Relaxed structures: P-3m1 ZrTe2(0001) on Fm-3m Cs2PbCl6(110)

11 cells of ZrTe2(0001) on 2 of Cs2PbCl6(110), with [5-4-10] along [001]; the film is strained by +3.5% and −2.9% in the plane and −0.2% along its normal. The learned potential PET-MAD placed the film on the substrate, for up to three pairs of terminations. DFT then relaxed up to 6 Å on each side of the interface, with the rest of the substrate held and the rest of the film rigid, and the same atoms of each slab alone.

The interface (60 Cl, 20 Cs, 10 Pb, 44 Te and 22 Zr atoms), relaxed in r2SCAN+rVV10:
156
Lattice="0 10.3765 0 -14.6746 0 0 0 0 44.8" pbc="T T F"
Cl -9.194 -0.001 6.739
Cl -1.857 -0.001 6.739
Cl -12.832 10.371 6.738
Cl -5.494 10.371 6.738
Pb -7.343 10.374 8.434
Pb -0.005 10.374 8.434
Cl -7.342 2.543 8.512
Cl -0.005 2.543 8.512
Cl -7.348 7.827 8.511
Cl -0.011 7.827 8.511
Cs -11.009 2.471 8.579
Cs -3.672 2.471 8.579
Cs -11.007 7.899 8.574
Cs -3.67 7.899 8.574
Cl -12.785 5.188 10.344
Cl -9.234 5.185 10.339
Cl -5.448 5.188 10.344
Cl -1.897 5.185 10.339
Cl -12.909 10.373 10.294
Cl -9.11 10.373 10.298
Cl -5.572 10.373 10.294
Cl -1.772 10.373 10.298
Cl -11.006 2.644 12.17
Cs -7.337 2.594 12.17
Cl -3.669 2.644 12.17
Cs 0 2.594 12.17
Pb -11.006 5.188 12.17
Pb -3.669 5.188 12.17
Cl -11.006 7.732 12.17
Cl -3.669 7.732 12.17
Cs -7.337 7.782 12.17
Cs 0 7.782 12.17
Cl -12.876 0 14.04
Cl -9.136 0 14.04
Cl -5.538 0 14.04
Cl -1.799 0 14.04
Cl -12.805 5.188 13.969
Cl -9.207 5.188 13.969
Cl -5.468 5.188 13.969
Cl -1.87 5.188 13.969
Pb -7.337 0 15.839
Pb 0 0 15.839
Cl -7.337 2.544 15.839
Cl 0 2.544 15.839
Cs -11.006 2.594 15.839
Cs -3.669 2.594 15.839
Cs -11.006 7.782 15.839
Cl -7.337 7.832 15.839
Cs -3.669 7.782 15.839
Cl 0 7.832 15.839
Cl -12.876 0 17.638
Cl -9.136 0 17.638
Cl -5.538 0 17.638
Cl -1.799 0 17.638
Cl -12.805 5.188 17.708
Cl -9.207 5.188 17.708
Cl -5.468 5.188 17.708
Cl -1.87 5.188 17.708
Cl -11.014 2.64 19.502
Cs -7.333 2.597 19.477
Cl -3.671 2.639 19.519
Cs -0.009 2.592 19.488
Pb -11.008 5.192 19.504
Pb -3.67 5.191 19.511
Cl -11.01 7.742 19.506
Cl -3.671 7.742 19.516
Cs -7.339 7.785 19.482
Cs -0.008 7.786 19.487
Cl -12.925 0.002 21.337
Cl -9.13 0.012 21.297
Cl -5.555 0.002 21.349
Cl -12.807 5.194 21.339
Cl -9.221 5.192 21.343
Cl -5.464 5.192 21.349
Cl -1.885 5.192 21.355
Cl -1.817 10.371 21.37
Cs -11.029 2.524 23.021
Cs -11.025 7.876 23.04
Cs -3.69 2.501 23.075
Cs -3.695 7.874 23.073
Pb -7.374 0.012 23.164
Pb -0.017 0.003 23.201
Cl -7.354 2.57 23.165
Cl -0.031 2.561 23.197
Cl -7.38 7.83 23.174
Cl -0.007 7.823 23.211
Cl -9.308 0.045 24.825
Cl -12.77 0.024 24.872
Cl -5.54 0 24.929
Cl -1.878 10.365 24.948
Te -1.125 7.655 27.747
Te -3.789 0.111 27.822
Te -14.479 1.054 27.8
Te -10.475 1.966 27.766
Te -6.46 2.899 27.757
Te -2.456 3.852 27.757
Te -13.13 4.806 27.753
Te -9.125 5.755 27.753
Te -5.129 6.705 27.753
Te -11.789 8.59 27.773
Te -7.779 9.529 27.815
Zr -12.703 2.56 29.539
Zr -8.698 3.503 29.512
Zr -4.702 4.449 29.515
Zr -0.691 5.409 29.513
Zr -11.365 6.338 29.529
Zr -7.361 7.287 29.541
Zr -3.352 8.231 29.532
Zr -14.029 9.182 29.521
Zr -10.021 10.107 29.542
Zr -6.032 0.674 29.57
Zr -2.015 1.63 29.573
Te -12.262 0.332 31.307
Te -8.271 1.291 31.314
Te -4.261 2.24 31.319
Te -0.252 3.194 31.312
Te -10.924 4.11 31.296
Te -6.93 5.043 31.29
Te -2.926 5.986 31.284
Te -13.599 6.937 31.287
Te -9.598 7.867 31.306
Te -5.582 8.808 31.317
Te -1.584 9.757 31.312
Te -14.483 0.912 34.502
Te -10.481 1.855 34.502
Te -6.479 2.798 34.502
Te -2.476 3.742 34.502
Te -13.149 4.685 34.502
Te -9.147 5.628 34.502
Te -5.144 6.572 34.502
Te -1.142 7.515 34.502
Te -11.815 8.458 34.502
Te -7.813 9.402 34.502
Te -3.81 10.345 34.502
Zr -6.044 0.551 36.26
Zr -2.042 1.494 36.26
Zr -12.715 2.437 36.26
Zr -8.712 3.381 36.26
Zr -4.71 4.324 36.26
Zr -0.708 5.267 36.26
Zr -11.38 6.211 36.26
Zr -7.378 7.154 36.26
Zr -3.376 8.097 36.26
Zr -14.049 9.041 36.26
Zr -10.046 9.984 36.26
Te -12.281 0.208 38.025
Te -8.279 1.151 38.025
Te -4.277 2.094 38.025
Te -0.275 3.038 38.025
Te -10.947 3.981 38.025
Te -6.945 4.924 38.025
Te -2.943 5.868 38.025
Te -13.615 6.811 38.025
Te -9.613 7.754 38.025
Te -5.611 8.698 38.025
Te -1.609 9.641 38.025

The strained slab of P-3m1 ZrTe2(0001) alone (44 Te and 22 Zr atoms), relaxed in r2SCAN+rVV10:
66
Lattice="0 10.3765 0 -14.6746 0 0 0 0 24" pbc="T T F"
Te -3.803 0.099 6.855
Te -14.476 1.042 6.855
Te -10.475 1.986 6.856
Te -6.472 2.93 6.855
Te -2.47 3.872 6.856
Te -13.142 4.815 6.857
Te -9.14 5.759 6.856
Te -5.138 6.701 6.856
Te -1.135 7.645 6.856
Te -11.809 8.589 6.856
Te -7.806 9.531 6.855
Zr -6.037 0.679 8.616
Zr -2.031 1.623 8.618
Zr -12.706 2.567 8.618
Zr -8.705 3.509 8.618
Zr -4.701 4.45 8.618
Zr -0.702 5.398 8.618
Zr -11.374 6.34 8.618
Zr -7.37 7.28 8.617
Zr -3.37 8.227 8.616
Zr -14.041 9.17 8.618
Zr -10.038 10.112 8.619
Te -12.271 0.341 10.377
Te -8.268 1.285 10.377
Te -4.264 2.226 10.375
Te -0.264 3.171 10.377
Te -10.936 4.115 10.377
Te -6.933 5.057 10.377
Te -2.933 6.001 10.376
Te -13.604 6.946 10.377
Te -9.602 7.887 10.377
Te -5.598 8.83 10.376
Te -1.6 9.774 10.376
Te -14.496 0.915 13.622
Te -10.494 1.859 13.622
Te -6.492 2.802 13.622
Te -2.489 3.745 13.622
Te -13.162 4.689 13.622
Te -9.16 5.632 13.622
Te -5.158 6.575 13.622
Te -1.155 7.519 13.622
Te -11.828 8.462 13.622
Te -7.826 9.405 13.622
Te -3.824 10.349 13.622
Zr -6.057 0.554 15.38
Zr -2.055 1.498 15.38
Zr -12.728 2.441 15.38
Zr -8.726 3.384 15.38
Zr -4.723 4.328 15.38
Zr -0.721 5.271 15.38
Zr -11.394 6.214 15.38
Zr -7.391 7.158 15.38
Zr -3.389 8.101 15.38
Zr -14.062 9.044 15.38
Zr -10.059 9.988 15.38
Te -12.294 0.211 17.145
Te -8.292 1.155 17.145
Te -4.29 2.098 17.145
Te -0.288 3.041 17.145
Te -10.96 3.985 17.145
Te -6.958 4.928 17.145
Te -2.956 5.871 17.145
Te -13.628 6.815 17.145
Te -9.626 7.758 17.145
Te -5.624 8.701 17.145
Te -1.622 9.645 17.145
